Relaxed crystal structures

LaNd3Ga4O12 (Pm), relaxed in r2SCAN:
{"group": "Pm", "cell": {"a": 5.457, "b": 7.741, "c": 5.509, "beta": 90.08}, "sites": [["La", "1a", -0.0013, 0, -0.0077], ["Nd", "1a", 0.4812, 0, 0.5012], ["Nd", "1b", 0.5007, 0.5, 0.4201], ["Nd", "1b", 0.9811, 0.5, 0.9173], ["Ga", "2c", 0.491, 0.2514, 0.9611], ["Ga", "2c", 0.9919, 0.251, 0.4585], ["O", "1a", 0.5622, 0, 0.9435], ["O", "1a", 0.9122, 0, 0.4489], ["O", "1b", 0.0705, 0.5, 0.477], ["O", "1b", 0.4112, 0.5, 0.9785], ["O", "2c", 0.2092, 0.211, 0.7438], ["O", "2c", 0.2797, 0.2096, 0.2493], ["O", "2c", 0.7083, 0.2927, 0.6761], ["O", "2c", 0.7763, 0.2942, 0.175]]}
